Relaxed structures from a DFT study of SiMe3(NMe2) adsorbed on GaN(0001), with OH on three in four of the top Ga atoms and H2O on the rest

They can include metastable forms and reference structures, such as a clean host or a free molecule. Learned potentials proposed many of the starting structures, and made any amorphous part.

A slab (C5Ga48H39N49O12Si), relaxed in r2SCAN+rVV10 with the first 57 atoms held:
154
Lattice="11.0056 0 0 -5.5028 9.5311 0 0 0 33" pbc="T T F"
H 1.828 0.011 5
H -0.904 1.588 5.001
H 1.827 3.166 5.001
H 7.331 3.188 5
H 4.599 4.765 5.001
H 7.33 6.343 5
H 1.828 6.365 5.001
H -0.904 7.942 5.001
H 1.827 9.52 5.001
N 7.339 0.003 6.021
N 4.586 1.588 5.954
N 10.085 1.588 6.021
N 1.836 3.18 6.021
N 7.339 3.174 6.02
N -0.917 4.766 5.954
N 4.582 4.765 6.021
N -3.667 6.357 6.02
N 1.836 6.351 6.021
N -0.921 7.942 6.021
N 4.586 7.942 5.954
N -3.667 9.528 6.02
Ga 3.708 0.068 6.604
Ga 0.917 1.588 6.64
Ga 6.341 1.589 6.604
Ga 3.708 3.109 6.604
Ga -1.795 3.245 6.604
Ga 0.839 4.766 6.604
Ga 6.42 4.765 6.64
Ga -1.795 6.286 6.604
Ga 3.708 6.422 6.604
Ga 0.917 7.942 6.64
Ga 6.342 7.943 6.604
Ga 3.708 9.463 6.603
N 3.668 0 8.56
N 9.171 0 8.56
N 0.917 1.589 8.56
N 6.42 1.589 8.56
N -1.834 3.177 8.56
N 3.668 3.177 8.56
N 0.917 4.766 8.56
N 6.42 4.766 8.56
N -1.834 6.354 8.56
N 3.668 6.354 8.56
N -4.586 7.943 8.56
N 0.917 7.943 8.56
Ga 1.834 0 9.198
Ga 7.337 0 9.198
Ga -0.917 1.589 9.198
Ga 4.586 1.589 9.198
Ga 1.834 3.177 9.198
Ga 7.337 3.177 9.198
Ga -0.917 4.766 9.198
Ga 4.586 4.766 9.198
Ga -3.668 6.354 9.198
Ga 1.834 6.354 9.198
Ga -0.917 7.943 9.198
Ga 4.586 7.943 9.198
N 7.333 -0.001 11.142
N -0.913 1.599 11.13
N 1.842 3.173 11.147
N 7.33 3.164 11.141
N -0.913 4.771 11.137
N 4.588 4.777 11.148
N 7.342 6.341 11.134
N 1.83 6.354 11.147
N 4.58 7.943 11.146
N -0.914 7.951 11.135
N -3.674 9.524 11.133
N 4.586 1.596 11.151
Ga 3.663 0.004 11.782
Ga 9.171 0.016 11.773
Ga 0.917 1.579 11.775
Ga 6.416 1.579 11.815
Ga -1.838 3.188 11.778
Ga 3.681 3.189 11.799
Ga 0.916 4.762 11.788
Ga 6.427 4.754 11.797
Ga -1.828 6.362 11.783
Ga 3.659 6.358 11.803
Ga 0.914 7.945 11.8
Ga 6.422 7.926 11.771
N 3.645 0.01 13.715
N 9.187 0.035 13.709
N 0.925 1.57 13.712
N -1.837 3.199 13.706
N 0.919 4.744 13.743
N 6.437 4.741 13.726
N -1.818 6.371 13.718
N 0.91 7.943 13.735
N 6.42 7.908 13.711
N 6.407 1.56 13.781
N 3.684 3.211 13.764
N 3.651 6.372 13.771
Ga 1.839 3.158 14.29
Ga 4.592 7.965 14.285
Ga -0.907 1.629 14.356
Ga 4.563 1.587 14.382
Ga 7.351 3.156 14.395
Ga -0.931 4.776 14.361
Ga 4.617 4.796 14.404
Ga -3.646 6.335 14.362
Ga 1.81 6.352 14.404
Ga -0.928 7.967 14.371
Ga -3.68 9.507 14.357
Ga 1.859 9.507 14.392
O 4.23 1.619 16.218
O -0.713 1.856 16.177
O 1.948 2.803 16.215
O 7.604 2.946 16.205
O -0.935 4.999 16.205
O 4.862 4.968 16.223
O 7.328 6.246 16.203
O 1.632 6.318 16.232
O -1.09 8.25 16.186
O 4.681 8.285 16.204
O 2.209 9.252 16.2
O -3.964 9.399 16.194
H 5.793 5.275 16.325
H 2.816 2.249 16.352
H 0.821 5.806 16.415
H 3.842 8.811 16.39
H 5.54 8.819 16.363
H 4.262 0.696 16.528
H 9.405 2.079 16.511
H 1.163 2.262 16.466
H -2.869 5.778 16.473
H 1.689 8.487 16.493
H -3.337 8.739 16.53
H 6.918 2.375 16.572
H -0.952 4.123 16.614
H -0.881 7.453 16.686
H 4.266 5.583 17.546
H 6.765 4.066 18.076
H 2.217 4.631 18.069
H 2.408 6.977 18.095
H 6.641 7.182 18.164
H 3.586 3.594 18.481
N 3.968 5.666 18.581
H 3.9 7.778 18.631
C 3.055 4.505 18.752
C 3.233 6.939 18.805
C 6.406 4.018 19.107
H 5.8 3.116 19.209
C 6.482 7.086 19.242
Si 5.506 5.555 19.6
H 6.022 7.998 19.625
H -3.536 6.993 19.704
H 7.28 3.903 19.754
H 2.704 4.456 19.783
H 2.862 6.963 19.831
C 4.936 5.477 21.374
H 4.37 4.57 21.592
H 4.333 6.339 21.665
H 5.818 5.469 22.02

A slab (C5Ga48H39N49O12Si), relaxed in r2SCAN+rVV10 with the first 57 atoms held:
154
Lattice="11.0056 0 0 -5.5028 9.5311 0 0 0 33" pbc="T T F"
H 1.828 0.011 5
H -0.904 1.588 5.001
H 1.827 3.166 5.001
H 7.331 3.188 5
H 4.599 4.765 5.001
H 7.33 6.343 5
H 1.828 6.365 5.001
H -0.904 7.942 5.001
H 1.827 9.52 5.001
N 7.339 0.003 6.021
N 4.586 1.588 5.954
N 10.085 1.588 6.021
N 1.836 3.18 6.021
N 7.339 3.174 6.02
N -0.917 4.766 5.954
N 4.582 4.765 6.021
N -3.667 6.357 6.02
N 1.836 6.351 6.021
N -0.921 7.942 6.021
N 4.586 7.942 5.954
N -3.667 9.528 6.02
Ga 3.708 0.068 6.604
Ga 0.917 1.588 6.64
Ga 6.341 1.589 6.604
Ga 3.708 3.109 6.604
Ga -1.795 3.245 6.604
Ga 0.839 4.766 6.604
Ga 6.42 4.765 6.64
Ga -1.795 6.286 6.604
Ga 3.708 6.422 6.604
Ga 0.917 7.942 6.64
Ga 6.342 7.943 6.604
Ga 3.708 9.463 6.603
N 3.668 0 8.56
N 9.171 0 8.56
N 0.917 1.589 8.56
N 6.42 1.589 8.56
N -1.834 3.177 8.56
N 3.668 3.177 8.56
N 0.917 4.766 8.56
N 6.42 4.766 8.56
N -1.834 6.354 8.56
N 3.668 6.354 8.56
N -4.586 7.943 8.56
N 0.917 7.943 8.56
Ga 1.834 0 9.198
Ga 7.337 0 9.198
Ga -0.917 1.589 9.198
Ga 4.586 1.589 9.198
Ga 1.834 3.177 9.198
Ga 7.337 3.177 9.198
Ga -0.917 4.766 9.198
Ga 4.586 4.766 9.198
Ga -3.668 6.354 9.198
Ga 1.834 6.354 9.198
Ga -0.917 7.943 9.198
Ga 4.586 7.943 9.198
N -0.914 1.603 11.132
N 1.836 3.174 11.143
N 7.335 3.162 11.143
N -0.917 4.772 11.142
N 4.586 4.771 11.14
N 7.341 6.342 11.131
N 1.826 6.36 11.146
N -0.91 7.942 11.148
N 4.586 7.954 11.134
N -3.668 9.528 11.13
N 4.59 1.591 11.152
N 1.824 9.524 11.151
Ga 9.168 0.02 11.772
Ga 0.916 1.578 11.779
Ga 6.42 1.578 11.824
Ga -1.835 3.189 11.795
Ga 3.672 3.179 11.781
Ga 0.913 4.765 11.788
Ga 6.428 4.754 11.777
Ga -1.835 6.357 11.801
Ga 3.664 6.369 11.764
Ga -4.577 7.932 11.765
Ga 0.914 7.941 11.833
Ga -1.836 9.529 11.786
N 3.656 0.002 13.717
N 9.181 0.036 13.7
N 0.925 1.572 13.713
N -1.839 3.199 13.732
N 3.672 3.2 13.747
N 6.422 4.74 13.706
N 0.92 4.754 13.736
N -1.848 6.358 13.743
N 3.676 6.388 13.708
N 6.432 7.919 13.697
N 6.413 1.563 13.796
N 0.916 7.927 13.8
Ga 1.826 3.164 14.3
Ga 4.602 4.794 14.276
Ga 4.605 7.979 14.26
Ga -0.907 1.619 14.367
Ga 4.562 1.579 14.376
Ga 7.347 3.167 14.401
Ga -0.923 4.778 14.4
Ga 1.852 6.333 14.398
Ga 7.325 6.337 14.379
Ga -0.947 7.95 14.402
Ga -3.672 9.512 14.368
Ga 1.864 9.513 14.434
O 4.24 1.651 16.201
O -0.631 1.876 16.169
O 1.925 2.851 16.224
O 7.495 3.262 16.229
O 4.651 5.047 16.195
O -0.78 5.093 16.202
O 2.225 6.047 16.181
O 6.978 6.232 16.2
O -1.168 8.173 16.211
O 4.678 8.242 16.169
O -3.942 9.391 16.193
O 2.416 9.441 16.184
H 2.776 2.304 16.384
H 3.782 5.501 16.428
H 5.479 5.617 16.376
H 5.541 8.738 16.37
H 3.834 8.795 16.363
H 1.124 2.328 16.48
H 7.48 5.476 16.546
H -3.28 8.773 16.542
H 4.256 0.745 16.551
H 9.524 1.941 16.624
H 1.481 5.601 16.609
H 6.691 2.945 16.657
H -0.942 4.287 16.705
H -1.113 7.314 16.652
H 1.842 9.326 16.974
H 0.319 6.717 18.063
H 3.485 7.178 18.176
H 5.62 1.455 18.339
H 7.974 1.772 18.389
H -0.593 9.43 18.765
H 9.054 0.48 18.923
N 1.507 9.497 18.866
C 5.704 0.602 19.019
C 8.079 0.939 19.092
C 0.337 6.809 19.149
C 3.365 7.245 19.259
H -0.653 7.133 19.479
H 0.505 5.811 19.563
H 3.449 6.232 19.664
H 4.198 7.824 19.664
Si 1.701 7.955 19.7
H 5.531 0.976 20.041
H 8.062 1.358 20.11
C 1.59 8.2 21.555
H 0.628 8.623 21.852
H 2.375 8.863 21.927
H 1.699 7.244 22.075

A slab (C5Ga48H39N49O12Si), relaxed in r2SCAN+rVV10 with the first 57 atoms held:
154
Lattice="11.0056 0 0 -5.5028 9.5311 0 0 0 33" pbc="T T F"
H 1.828 0.011 5
H -0.904 1.588 5.001
H 1.827 3.166 5.001
H 7.331 3.188 5
H 4.599 4.765 5.001
H 7.33 6.343 5
H 1.828 6.365 5.001
H -0.904 7.942 5.001
H 1.827 9.52 5.001
N 7.339 0.003 6.021
N 4.586 1.588 5.954
N 10.085 1.588 6.021
N 1.836 3.18 6.021
N 7.339 3.174 6.02
N -0.917 4.766 5.954
N 4.582 4.765 6.021
N -3.667 6.357 6.02
N 1.836 6.351 6.021
N -0.921 7.942 6.021
N 4.586 7.942 5.954
N -3.667 9.528 6.02
Ga 3.708 0.068 6.604
Ga 0.917 1.588 6.64
Ga 6.341 1.589 6.604
Ga 3.708 3.109 6.604
Ga -1.795 3.245 6.604
Ga 0.839 4.766 6.604
Ga 6.42 4.765 6.64
Ga -1.795 6.286 6.604
Ga 3.708 6.422 6.604
Ga 0.917 7.942 6.64
Ga 6.342 7.943 6.604
Ga 3.708 9.463 6.603
N 3.668 0 8.56
N 9.171 0 8.56
N 0.917 1.589 8.56
N 6.42 1.589 8.56
N -1.834 3.177 8.56
N 3.668 3.177 8.56
N 0.917 4.766 8.56
N 6.42 4.766 8.56
N -1.834 6.354 8.56
N 3.668 6.354 8.56
N -4.586 7.943 8.56
N 0.917 7.943 8.56
Ga 1.834 0 9.198
Ga 7.337 0 9.198
Ga -0.917 1.589 9.198
Ga 4.586 1.589 9.198
Ga 1.834 3.177 9.198
Ga 7.337 3.177 9.198
Ga -0.917 4.766 9.198
Ga 4.586 4.766 9.198
Ga -3.668 6.354 9.198
Ga 1.834 6.354 9.198
Ga -0.917 7.943 9.198
Ga 4.586 7.943 9.198
N -0.914 1.604 11.134
N 1.836 3.172 11.143
N 7.337 3.164 11.145
N -0.917 4.774 11.142
N 4.585 4.77 11.141
N 7.34 6.342 11.133
N 1.828 6.356 11.141
N -0.914 7.941 11.145
N 4.585 7.956 11.137
N -3.667 9.525 11.131
N 1.826 9.526 11.149
N 4.588 1.59 11.152
Ga 9.169 0.023 11.774
Ga 0.918 1.576 11.778
Ga 6.418 1.58 11.819
Ga -1.83 3.192 11.798
Ga 3.672 3.178 11.783
Ga 0.912 4.764 11.789
Ga 6.426 4.755 11.778
Ga -1.836 6.356 11.806
Ga 3.664 6.369 11.764
Ga -4.579 7.931 11.769
Ga 0.913 7.937 11.815
Ga -1.836 9.527 11.79
N 9.182 0.044 13.712
N 0.93 1.566 13.71
N -1.831 3.205 13.737
N 6.417 4.739 13.709
N 0.92 4.752 13.734
N -1.852 6.355 13.748
N 3.675 6.389 13.71
N 6.424 7.919 13.704
N -1.845 9.529 13.724
N 6.411 1.564 13.787
N 3.674 3.196 13.75
N 0.915 7.921 13.766
Ga 1.827 3.163 14.298
Ga 4.597 4.793 14.281
Ga 4.597 7.982 14.267
Ga -0.899 1.629 14.372
Ga 4.563 1.577 14.391
Ga 7.346 3.163 14.386
Ga -0.917 4.78 14.426
Ga 1.846 6.336 14.387
Ga 7.321 6.336 14.382
Ga -0.937 7.944 14.399
Ga -3.67 9.508 14.371
Ga 1.855 9.505 14.399
O 4.247 1.65 16.213
O -0.597 1.84 16.176
O 1.905 2.857 16.215
O 7.539 3.277 16.207
O 4.588 5.069 16.202
O -0.65 5.153 16.193
O 2.179 6.109 16.189
O 6.987 6.215 16.204
O -1.027 8.161 16.218
O 4.669 8.238 16.191
O -3.954 9.368 16.196
O 2.233 9.356 16.197
H 2.731 2.296 16.399
H 1.065 2.367 16.45
H 3.714 5.53 16.419
H 5.4 5.636 16.402
H 5.529 8.746 16.388
H 3.845 8.756 16.43
H 7.418 5.401 16.513
H 4.302 0.752 16.579
H 9.641 2.243 16.606
H 1.405 5.669 16.576
H -0.971 7.279 16.617
H -3.31 8.743 16.562
H 6.827 2.824 16.675
H 1.565 8.841 16.665
H -1.059 4.607 16.892
H 8.2 1.497 18.057
H 0.859 4.209 18.369
H 6.741 4.405 18.416
H -0.426 6.18 18.561
H 0.198 2.651 18.862
N -1.178 4.248 18.899
H -2.159 6.117 18.9
C 8.526 1.58 19.095
C 0.176 3.722 19.072
H 9.495 1.081 19.178
C -1.192 5.687 19.167
C 6.931 4.19 19.468
H 7.82 1.006 19.704
Si 8.569 3.333 19.728
H 6.121 3.546 19.823
H 6.866 5.128 20.024
H 0.568 3.886 20.087
H -0.979 5.928 20.22
C 8.931 3.28 21.569
H -1.148 2.742 21.785
H -1.986 4.282 21.997
H 8.126 2.769 22.103

A slab (C5Ga48H39N49O12Si), relaxed in r2SCAN+rVV10 with the first 57 atoms held:
154
Lattice="11.0056 0 0 -5.5028 9.5311 0 0 0 33" pbc="T T F"
H 1.828 0.011 5
H -0.904 1.588 5.001
H 1.827 3.166 5.001
H 7.331 3.188 5
H 4.599 4.765 5.001
H 7.33 6.343 5
H 1.828 6.365 5.001
H -0.904 7.942 5.001
H 1.827 9.52 5.001
N 7.339 0.003 6.021
N 4.586 1.588 5.954
N 10.085 1.588 6.021
N 1.836 3.18 6.021
N 7.339 3.174 6.02
N -0.917 4.766 5.954
N 4.582 4.765 6.021
N -3.667 6.357 6.02
N 1.836 6.351 6.021
N -0.921 7.942 6.021
N 4.586 7.942 5.954
N -3.667 9.528 6.02
Ga 3.708 0.068 6.604
Ga 0.917 1.588 6.64
Ga 6.341 1.589 6.604
Ga 3.708 3.109 6.604
Ga -1.795 3.245 6.604
Ga 0.839 4.766 6.604
Ga 6.42 4.765 6.64
Ga -1.795 6.286 6.604
Ga 3.708 6.422 6.604
Ga 0.917 7.942 6.64
Ga 6.342 7.943 6.604
Ga 3.708 9.463 6.603
N 3.668 0 8.56
N 9.171 0 8.56
N 0.917 1.589 8.56
N 6.42 1.589 8.56
N -1.834 3.177 8.56
N 3.668 3.177 8.56
N 0.917 4.766 8.56
N 6.42 4.766 8.56
N -1.834 6.354 8.56
N 3.668 6.354 8.56
N -4.586 7.943 8.56
N 0.917 7.943 8.56
Ga 1.834 0 9.198
Ga 7.337 0 9.198
Ga -0.917 1.589 9.198
Ga 4.586 1.589 9.198
Ga 1.834 3.177 9.198
Ga 7.337 3.177 9.198
Ga -0.917 4.766 9.198
Ga 4.586 4.766 9.198
Ga -3.668 6.354 9.198
Ga 1.834 6.354 9.198
Ga -0.917 7.943 9.198
Ga 4.586 7.943 9.198
N -0.917 1.593 11.141
N 4.587 1.593 11.143
N 1.831 3.171 11.142
N 7.343 3.168 11.138
N -0.917 4.774 11.142
N 4.585 4.773 11.142
N 7.337 6.345 11.133
N 1.833 6.354 11.141
N -0.912 7.938 11.141
N 4.583 7.961 11.142
N -3.666 9.524 11.133
N 1.827 9.527 11.152
Ga 9.163 0.016 11.803
Ga 0.916 1.573 11.78
Ga 6.418 1.589 11.806
Ga -1.827 3.187 11.794
Ga 3.669 3.178 11.776
Ga 0.914 4.765 11.785
Ga 6.429 4.755 11.776
Ga -1.841 6.357 11.802
Ga 3.668 6.375 11.772
Ga 0.915 7.935 11.812
Ga 6.421 7.932 11.778
Ga -1.829 9.528 11.78
N 3.68 0 13.711
N 0.931 1.561 13.716
N -1.818 3.196 13.733
N 3.666 3.197 13.737
N 6.424 4.737 13.705
N 0.921 4.754 13.732
N -1.858 6.357 13.746
N 3.683 6.393 13.72
N 6.417 7.923 13.712
N 9.161 0.035 13.761
N 6.408 1.59 13.758
N 0.915 7.91 13.758
Ga 1.826 3.163 14.298
Ga 4.6 4.785 14.264
Ga 4.589 7.984 14.333
Ga -3.648 9.507 14.347
Ga -0.897 1.616 14.39
Ga 4.572 1.589 14.379
Ga 7.358 3.163 14.378
Ga -0.913 4.782 14.398
Ga 1.853 6.334 14.384
Ga 7.313 6.338 14.391
Ga -0.931 7.941 14.384
Ga 1.817 9.519 14.411
O 4.239 1.698 16.197
O -0.569 1.823 16.193
O 1.893 2.874 16.219
O 7.626 3.306 16.201
O 4.614 5.019 16.185
O -0.673 5.08 16.199
O 2.204 6.051 16.18
O 7.006 6.12 16.213
O -1.029 8.145 16.217
O 4.923 8.134 16.203
O -3.77 9.31 16.183
O 1.795 9.505 16.224
H 5.848 8.548 16.326
H 2.72 2.311 16.396
H 1.048 2.387 16.448
H 7.373 5.246 16.448
H 3.739 5.478 16.4
H 5.433 5.589 16.37
H -3.002 8.787 16.472
H 1.008 9.025 16.52
H 4.338 0.822 16.597
H 9.652 2.19 16.623
H 1.457 5.58 16.582
H -0.957 7.266 16.621
H 6.996 2.776 16.704
H -1.293 4.573 16.733
H 4.402 8.265 17.104
H 8.131 1.263 17.9
H 1.511 7.511 17.957
H 5.344 6.486 18.448
H -4.652 8.574 18.528
H -0.091 0.525 18.657
H 3.605 6.278 18.734
N 4.276 8.278 18.709
C 8.162 1.203 18.988
C 4.486 6.856 19.016
C 1.366 7.896 18.968
H 0.44 8.478 18.979
C 5.499 9.035 19.028
H 7.226 1.616 19.375
H 8.978 1.817 19.374
Si 2.813 8.95 19.484
H 1.228 7.047 19.641
H 4.693 6.687 20.081
H 5.707 9.051 20.105
C 3.007 8.848 21.347
H 3.156 7.824 21.696
H 3.834 9.457 21.717
H 2.095 9.22 21.824

A slab (C5Ga48H39N49O12Si), relaxed in r2SCAN+rVV10 with the first 57 atoms held:
154
Lattice="11.0056 0 0 -5.5028 9.5311 0 0 0 33" pbc="T T F"
H 1.828 0.011 5
H -0.904 1.588 5.001
H 1.827 3.166 5.001
H 7.331 3.188 5
H 4.599 4.765 5.001
H 7.33 6.343 5
H 1.828 6.365 5.001
H -0.904 7.942 5.001
H 1.827 9.52 5.001
N 7.339 0.003 6.021
N 4.586 1.588 5.954
N 10.085 1.588 6.021
N 1.836 3.18 6.021
N 7.339 3.174 6.02
N -0.917 4.766 5.954
N 4.582 4.765 6.021
N -3.667 6.357 6.02
N 1.836 6.351 6.021
N -0.921 7.942 6.021
N 4.586 7.942 5.954
N -3.667 9.528 6.02
Ga 3.708 0.068 6.604
Ga 0.917 1.588 6.64
Ga 6.341 1.589 6.604
Ga 3.708 3.109 6.604
Ga -1.795 3.245 6.604
Ga 0.839 4.766 6.604
Ga 6.42 4.765 6.64
Ga -1.795 6.286 6.604
Ga 3.708 6.422 6.604
Ga 0.917 7.942 6.64
Ga 6.342 7.943 6.604
Ga 3.708 9.463 6.603
N 3.668 0 8.56
N 9.171 0 8.56
N 0.917 1.589 8.56
N 6.42 1.589 8.56
N -1.834 3.177 8.56
N 3.668 3.177 8.56
N 0.917 4.766 8.56
N 6.42 4.766 8.56
N -1.834 6.354 8.56
N 3.668 6.354 8.56
N -4.586 7.943 8.56
N 0.917 7.943 8.56
Ga 1.834 0 9.198
Ga 7.337 0 9.198
Ga -0.917 1.589 9.198
Ga 4.586 1.589 9.198
Ga 1.834 3.177 9.198
Ga 7.337 3.177 9.198
Ga -0.917 4.766 9.198
Ga 4.586 4.766 9.198
Ga -3.668 6.354 9.198
Ga 1.834 6.354 9.198
Ga -0.917 7.943 9.198
Ga 4.586 7.943 9.198
N -0.914 1.604 11.135
N 1.835 3.172 11.143
N 7.338 3.163 11.145
N -0.917 4.775 11.141
N 4.585 4.769 11.139
N 7.34 6.341 11.133
N 1.828 6.356 11.142
N -0.914 7.94 11.146
N 4.585 7.956 11.136
N -3.668 9.525 11.131
N 1.825 9.526 11.15
N 4.589 1.59 11.152
Ga 9.168 0.023 11.774
Ga 0.918 1.575 11.778
Ga 6.418 1.58 11.821
Ga -1.829 3.196 11.8
Ga 3.671 3.177 11.782
Ga 0.911 4.763 11.789
Ga 6.426 4.753 11.777
Ga -1.836 6.355 11.809
Ga 3.664 6.369 11.762
Ga -4.579 7.931 11.769
Ga 0.913 7.938 11.818
Ga -1.836 9.528 11.789
N 3.657 -0.001 13.721
N 9.179 0.042 13.711
N 0.93 1.566 13.711
N -1.828 3.212 13.74
N 3.672 3.195 13.747
N 6.416 4.734 13.706
N 0.918 4.751 13.733
N 3.677 6.388 13.706
N 6.424 7.919 13.704
N 6.412 1.565 13.793
N -1.852 6.355 13.752
N 0.916 7.921 13.771
Ga 1.826 3.163 14.296
Ga 4.597 4.79 14.28
Ga 4.597 7.981 14.265
Ga -0.901 1.628 14.365
Ga 4.561 1.577 14.39
Ga 7.348 3.164 14.388
Ga -0.914 4.784 14.444
Ga 1.848 6.333 14.382
Ga 7.319 6.333 14.379
Ga -0.939 7.946 14.398
Ga -3.67 9.508 14.371
Ga 1.855 9.505 14.408
O 4.233 1.647 16.21
O -0.639 1.847 16.172
O 1.91 2.86 16.217
O 7.56 3.295 16.208
O 4.572 5.053 16.197
O -0.61 5.211 16.198
O 2.195 6.088 16.18
O 6.969 6.184 16.193
O -1.041 8.185 16.214
O 4.664 8.235 16.19
O -3.962 9.377 16.195
O 2.234 9.369 16.209
H 2.741 2.297 16.393
H 3.688 5.514 16.401
H 5.378 5.625 16.399
H 5.524 8.742 16.389
H 3.842 8.756 16.428
H 1.079 2.369 16.459
H 7.359 5.338 16.482
H 4.288 0.748 16.573
H 9.575 2.26 16.55
H 1.423 5.635 16.558
H -0.961 7.306 16.617
H -3.302 8.779 16.576
H 6.889 2.8 16.694
H 1.56 8.864 16.681
H -0.958 4.701 16.958
H -2.725 6.788 18.117
H 0.571 6.831 18.126
H 0.046 2.506 18.515
H 8.695 2.534 18.586
H 0.993 3.976 18.771
N -1.096 4.223 18.925
H 7.818 3.993 19.04
C 0.115 3.422 19.109
C 8.726 3.419 19.228
C 0.481 6.715 19.207
C -2.586 6.76 19.2
H 1.389 6.228 19.567
H -3.5 6.35 19.636
H 0.458 7.718 19.643
H -2.497 7.792 19.552
Si -1.069 5.804 19.708
H 0.273 3.124 20.158
H 8.71 3.068 20.272
C -1.064 5.606 21.573
H -1.953 5.081 21.929
H -0.188 5.054 21.922
H -1.047 6.584 22.059

A slab (C5Ga48H39N49O12Si), relaxed in r2SCAN+rVV10 with the first 57 atoms held:
154
Lattice="11.0056 0 0 -5.5028 9.5311 0 0 0 33" pbc="T T F"
H 1.828 0.011 5
H -0.904 1.588 5.001
H 1.827 3.166 5.001
H 7.331 3.188 5
H 4.599 4.765 5.001
H 7.33 6.343 5
H 1.828 6.365 5.001
H -0.904 7.942 5.001
H 1.827 9.52 5.001
N 7.339 0.003 6.021
N 4.586 1.588 5.954
N 10.085 1.588 6.021
N 1.836 3.18 6.021
N 7.339 3.174 6.02
N -0.917 4.766 5.954
N 4.582 4.765 6.021
N -3.667 6.357 6.02
N 1.836 6.351 6.021
N -0.921 7.942 6.021
N 4.586 7.942 5.954
N -3.667 9.528 6.02
Ga 3.708 0.068 6.604
Ga 0.917 1.588 6.64
Ga 6.341 1.589 6.604
Ga 3.708 3.109 6.604
Ga -1.795 3.245 6.604
Ga 0.839 4.766 6.604
Ga 6.42 4.765 6.64
Ga -1.795 6.286 6.604
Ga 3.708 6.422 6.604
Ga 0.917 7.942 6.64
Ga 6.342 7.943 6.604
Ga 3.708 9.463 6.603
N 3.668 0 8.56
N 9.171 0 8.56
N 0.917 1.589 8.56
N 6.42 1.589 8.56
N -1.834 3.177 8.56
N 3.668 3.177 8.56
N 0.917 4.766 8.56
N 6.42 4.766 8.56
N -1.834 6.354 8.56
N 3.668 6.354 8.56
N -4.586 7.943 8.56
N 0.917 7.943 8.56
Ga 1.834 0 9.198
Ga 7.337 0 9.198
Ga -0.917 1.589 9.198
Ga 4.586 1.589 9.198
Ga 1.834 3.177 9.198
Ga 7.337 3.177 9.198
Ga -0.917 4.766 9.198
Ga 4.586 4.766 9.198
Ga -3.668 6.354 9.198
Ga 1.834 6.354 9.198
Ga -0.917 7.943 9.198
Ga 4.586 7.943 9.198
N -0.914 1.602 11.132
N 1.837 3.173 11.143
N 7.334 3.162 11.143
N -0.916 4.773 11.139
N 4.586 4.77 11.141
N 7.34 6.341 11.131
N 1.826 6.36 11.146
N -0.91 7.942 11.148
N 4.585 7.954 11.135
N -3.669 9.527 11.13
N 4.59 1.592 11.153
N 1.824 9.526 11.151
Ga 9.167 0.02 11.774
Ga 0.916 1.577 11.778
Ga 6.42 1.579 11.827
Ga -1.834 3.191 11.79
Ga 3.672 3.178 11.783
Ga 0.913 4.764 11.787
Ga 6.428 4.753 11.78
Ga -1.836 6.356 11.798
Ga 3.664 6.368 11.765
Ga -4.579 7.931 11.766
Ga 0.915 7.943 11.832
Ga -1.837 9.53 11.785
N 3.653 0.003 13.715
N 9.179 0.037 13.705
N 0.926 1.571 13.711
N -1.836 3.205 13.722
N 6.421 4.739 13.711
N 0.92 4.753 13.733
N -1.85 6.356 13.739
N 3.675 6.386 13.709
N 6.428 7.918 13.699
N 6.412 1.566 13.801
N 3.672 3.198 13.752
N 0.917 7.931 13.798
Ga 1.826 3.164 14.302
Ga 4.6 4.793 14.28
Ga 4.602 7.978 14.263
Ga -0.907 1.625 14.36
Ga 4.561 1.578 14.382
Ga 7.353 3.168 14.398
Ga -0.921 4.781 14.4
Ga 1.849 6.334 14.394
Ga 7.325 6.338 14.38
Ga -0.948 7.949 14.39
Ga -3.675 9.511 14.369
Ga 1.863 9.516 14.444
O 4.236 1.618 16.209
O -0.648 1.919 16.158
O 1.925 2.85 16.226
O 7.568 3.266 16.22
O 4.646 5.045 16.199
O -0.765 5.118 16.2
O 2.211 6.056 16.177
O 6.975 6.23 16.201
O -1.181 8.164 16.195
O 4.655 8.231 16.176
O -3.965 9.393 16.192
O 2.407 9.452 16.198
H 2.764 2.293 16.392
H 3.783 5.501 16.438
H 5.474 5.614 16.38
H 5.513 8.733 16.376
H 3.809 8.784 16.369
H 4.232 0.7 16.529
H 1.115 2.344 16.484
H 7.482 5.477 16.547
H -3.32 8.762 16.549
H 9.496 2.104 16.56
H 1.443 5.659 16.612
H -1.062 7.314 16.642
H 6.823 2.877 16.692
H -0.911 4.313 16.709
H 1.836 9.399 17
H 9.9 0.648 18.214
H 3.019 7.107 18.169
H 5.728 1.689 18.274
H -0.639 8.997 18.43
H 7.406 2.035 18.735
N 6.85 0.009 18.864
C 6.53 1.431 18.976
H 0.383 7.672 18.976
C 0.158 8.73 19.127
C 3.13 7.243 19.247
C 9.72 0.589 19.288
H 4.152 6.969 19.519
H 10.633 0.201 19.749
H 9.582 1.607 19.662
H 2.459 6.54 19.746
Si 2.789 9.009 19.736
H 6.185 1.711 19.984
H -0.224 8.863 20.15
C 2.505 9.114 21.586
H 7.783 0.603 21.906
H 1.681 8.473 21.909
H 3.398 8.793 22.128
